Relaxed structures: F-43m ZnTe(111)B on R-3m Bi2Se3(0001)

4 cells of ZnTe(111)B on 4 of Bi2Se3(0001), with [01-1] along [1-210]; the film is strained by −3.6% and −3.6% in the plane and +2.3% along its normal. The learned potential PET-MAD placed the film on the substrate, for up to three pairs of terminations. DFT then relaxed up to 6 Å on each side of the interface, with the rest of the substrate held and the rest of the film rigid, and the same atoms of each slab alone.

The interface (24 Bi, 36 Se, 28 Te and 28 Zn atoms), relaxed in r2SCAN+rVV10:
116
Lattice="8.2951 0 0 -4.1476 7.1838 0 0 0 69.12" pbc="T T F"
Se 0.008 0.007 7.396
Se 4.156 0.007 7.396
Se -2.066 3.599 7.396
Se 2.082 3.599 7.396
Bi 2.08 1.204 8.934
Bi 6.228 1.204 8.934
Bi 0.006 4.795 8.934
Bi 4.154 4.795 8.934
Se 0.005 2.398 10.871
Se 4.153 2.398 10.871
Se -2.069 5.99 10.871
Se 2.079 5.99 10.871
Bi 0 0 12.79
Bi 4.148 0 12.79
Bi -2.074 3.592 12.79
Bi 2.074 3.592 12.79
Se 2.074 1.197 14.349
Se 6.221 1.197 14.349
Se 0 4.789 14.349
Se 4.148 4.789 14.349
Se 0 2.395 17.095
Se 4.148 2.395 17.095
Se -2.074 5.986 17.095
Se 2.074 5.986 17.095
Bi 0 0 18.654
Bi 4.148 0 18.654
Bi -2.074 3.592 18.654
Bi 2.074 3.592 18.654
Se 2.074 1.197 20.59
Se 6.221 1.197 20.59
Se 0 4.789 20.59
Se 4.148 4.789 20.59
Bi 0 2.395 22.525
Bi 4.148 2.395 22.525
Bi -2.074 5.986 22.525
Bi 2.074 5.986 22.525
Se 0 0 24.084
Se 4.148 0 24.084
Se -2.074 3.592 24.084
Se 2.074 3.592 24.084
Se 2.074 1.197 26.831
Se 6.221 1.197 26.831
Se 0 4.789 26.831
Se 4.148 4.789 26.831
Bi 0 2.395 28.389
Bi 4.148 2.395 28.389
Bi -2.074 5.986 28.389
Bi 2.074 5.986 28.389
Se 0.011 0.011 30.316
Se 4.132 0.009 30.322
Se -2.074 3.593 30.303
Se 2.07 3.576 30.317
Bi 6.22 1.195 32.231
Bi -0.001 4.788 32.232
Bi 4.142 4.79 32.224
Bi 2.07 1.195 32.258
Se -0.028 2.409 33.797
Se 4.164 2.411 33.787
Se -2.08 5.959 33.789
Se 2.069 5.988 33.778
Te 0.074 0.04 36.729
Te 4.09 0.048 36.736
Te 2.086 3.529 36.729
Zn 6.234 0.685 37.95
Zn 2.08 1.208 37.909
Zn 0.462 5.057 37.952
Zn 3.713 5.054 37.955
Te 2.087 1.207 40.514
Te 6.236 1.227 40.503
Te -0.004 4.788 40.505
Te 4.181 4.787 40.507
Zn 0.037 2.391 41.482
Zn 4.143 2.389 41.481
Zn -2.057 6.02 41.482
Zn 2.091 5.995 41.477
Te 0.011 2.406 44.099
Te 4.158 2.406 44.099
Te -2.063 5.997 44.099
Te 2.085 5.997 44.099
Zn 0.011 0.011 45.069
Zn 4.158 0.011 45.069
Zn -2.063 3.603 45.069
Zn 2.084 3.603 45.069
Te 0.011 0.011 47.694
Te 4.158 0.011 47.694
Te -2.063 3.603 47.694
Te 2.085 3.603 47.694
Zn 2.084 1.208 48.663
Zn 6.232 1.208 48.663
Zn 0.011 4.8 48.663
Zn 4.158 4.8 48.663
Te 2.085 1.208 51.289
Te 6.232 1.208 51.289
Te 0.011 4.8 51.289
Te 4.158 4.8 51.289
Zn 0.011 2.405 52.258
Zn 4.158 2.405 52.258
Zn -2.063 5.997 52.258
Zn 2.084 5.997 52.258
Te 0.011 2.406 54.883
Te 4.158 2.406 54.883
Te -2.063 5.997 54.883
Te 2.085 5.997 54.883
Zn 2.086 3.604 55.666
Zn 4.149 0.018 55.859
Zn -2.073 3.608 55.86
Zn -4.11 7.181 55.999
Te 2.056 3.607 58.191
Te 4.079 0.149 58.505
Te 6.066 3.605 58.506
Zn -0.045 4.828 58.688
Zn 6.397 1.116 58.864
Te -3.885 7.045 58.87
Zn 2.168 1.574 59.863
Zn 3.871 4.548 59.864
Te 3.235 2.94 61.764

The strained slab of F-43m ZnTe(111)B alone (28 Te and 28 Zn atoms), relaxed in r2SCAN+rVV10:
56
Lattice="8.2951 0 0 -4.1476 7.1838 0 0 0 38.4" pbc="T T F"
Te 0.092 0.04 6.678
Te 4.102 0.053 6.675
Te 2.102 3.53 6.677
Zn 6.247 0.676 7.902
Zn 2.096 1.21 7.869
Zn 0.482 5.066 7.902
Zn 3.717 5.06 7.912
Te 2.094 1.207 10.476
Te 6.242 1.225 10.457
Te 0.003 4.79 10.457
Te 4.184 4.789 10.465
Zn 0.041 2.393 11.44
Zn 4.152 2.389 11.44
Zn -2.05 6.018 11.441
Zn 2.094 5.995 11.438
Te 0.017 2.402 14.057
Te 4.165 2.402 14.057
Te -2.056 5.994 14.057
Te 2.091 5.994 14.057
Zn 0.017 0.008 15.026
Zn 4.165 0.008 15.026
Zn -2.056 3.6 15.026
Zn 2.091 3.6 15.026
Te 0.018 0.008 17.652
Te 4.165 0.008 17.652
Te -2.056 3.6 17.652
Te 2.091 3.6 17.652
Zn 2.091 1.205 18.621
Zn 6.239 1.205 18.621
Zn 0.017 4.797 18.621
Zn 4.165 4.797 18.621
Te 2.091 1.205 21.246
Te 6.239 1.205 21.246
Te 0.017 4.797 21.246
Te 4.165 4.797 21.246
Zn 0.017 2.402 22.216
Zn 4.165 2.402 22.216
Zn -2.056 5.994 22.216
Zn 2.091 5.994 22.216
Te 0.017 2.402 24.841
Te 4.165 2.402 24.841
Te -2.056 5.994 24.841
Te 2.091 5.994 24.841
Zn 2.093 3.6 25.624
Zn 4.156 0.015 25.816
Zn -2.066 3.605 25.818
Zn -4.103 7.177 25.957
Te 2.063 3.604 28.149
Te 4.086 0.146 28.462
Te 6.072 3.602 28.463
Zn -0.038 4.824 28.646
Zn 6.403 1.112 28.822
Te -3.879 7.042 28.828
Zn 2.175 1.571 29.821
Zn 3.877 4.544 29.822
Te 3.242 2.937 31.722
